Relaxed surfaces of ZnMg4O5 (I4/m)

Miller indices refer to the conventional cell with roughly a = 6.7 Å, c = 4.2 Å. A slab's termination, or an adsorbate's site, needn't be the most stable one. Unless it was free, the lattice is the bulk crystal's, which may come from another functional.

A (310) slab (20 Mg, 25 O and 5 Zn atoms), relaxed in r2SCAN:
50
Lattice="4.215 0 0 2.1075 10.5474 0 0 0 22.8177" pbc="T T F"
O 0 0.002 7.133
O 2.107 2.1 7.185
Mg 4.215 2.121 7.215
Zn 2.107 4.221 7.217
O 4.215 4.219 7.177
O 2.107 6.335 7.166
Mg 4.215 6.319 7.197
Mg 2.107 8.444 7.225
O 4.215 8.44 7.183
Mg 4.215 10.54 7.219
O 2.107 0.001 9.299
Zn 4.215 0.007 9.282
Mg 2.107 2.119 9.29
O 4.215 2.142 9.299
O 2.107 4.225 9.343
Mg 4.215 4.23 9.307
Mg 2.107 6.311 9.297
O 4.215 6.32 9.273
O 2.107 8.405 9.302
Mg 4.215 8.431 9.298
Mg 2.107 0.012 11.408
O 4.215 0.007 11.432
O 2.107 2.102 11.386
Mg 4.215 2.098 11.41
Mg 2.107 4.215 11.428
O 4.215 4.189 11.424
O 2.107 6.328 11.409
Zn 4.215 6.328 11.409
Mg 2.107 8.442 11.39
O 4.215 8.468 11.394
Zn 2.107 2.102 13.536
O 4.215 2.108 13.519
Mg 4.215 4.225 13.519
O 2.107 4.252 13.515
Mg 2.107 6.346 13.52
O 4.215 6.337 13.545
O 2.107 8.432 13.475
Mg 4.215 8.427 13.511
Mg 2.107 10.538 13.527
O 4.215 10.515 13.519
O 4.215 0.01 15.633
Mg 4.215 2.117 15.599
Mg 2.107 4.212 15.593
O 4.215 4.217 15.635
Mg 4.215 6.337 15.62
Zn 2.107 8.436 15.601
O 4.215 8.438 15.641
Mg 4.215 10.536 15.602
O 2.107 2.108 15.685
O 2.107 6.322 15.651

A (001) slab (20 Mg, 25 O and 5 Zn atoms), relaxed in r2SCAN:
50
Lattice="6.6708 0 0 0 6.6708 0 0 0 22.75" pbc="T T F"
O 4.657 0.673 7.144
O 0.673 2.014 7.144
O 3.335 3.335 7.105
O 5.998 4.657 7.144
O 2.014 5.998 7.144
Zn 0 0 7.174
Mg 2.651 1.333 7.184
Mg 5.338 2.651 7.184
Mg 1.333 4.02 7.184
Mg 4.02 5.338 7.184
Zn 3.335 3.335 9.237
O 0 0 9.283
Mg 4.673 0.677 9.268
O 2.654 1.309 9.267
Mg 0.677 1.998 9.268
O 5.362 2.654 9.267
O 1.309 4.016 9.267
Mg 5.994 4.673 9.268
O 4.016 5.362 9.267
Mg 1.998 5.994 9.268
Zn 0 0 11.375
O 4.64 0.683 11.375
Mg 2.66 1.341 11.375
O 0.683 2.031 11.375
Mg 5.33 2.66 11.375
O 3.335 3.335 11.375
Mg 1.341 4.011 11.375
O 5.988 4.64 11.375
Mg 4.011 5.33 11.375
O 2.031 5.988 11.375
O 0 0 13.467
Mg 4.673 0.677 13.482
O 2.654 1.309 13.483
Mg 0.677 1.998 13.482
O 5.362 2.654 13.483
Zn 3.335 3.335 13.513
O 1.309 4.016 13.483
Mg 5.994 4.673 13.482
O 4.016 5.362 13.483
Mg 1.998 5.994 13.482
Zn 0 0 15.576
O 4.657 0.673 15.606
Mg 2.651 1.333 15.566
O 0.673 2.014 15.606
Mg 5.338 2.651 15.566
O 3.335 3.335 15.645
Mg 1.333 4.02 15.566
O 5.998 4.657 15.606
Mg 4.02 5.338 15.566
O 2.014 5.998 15.606
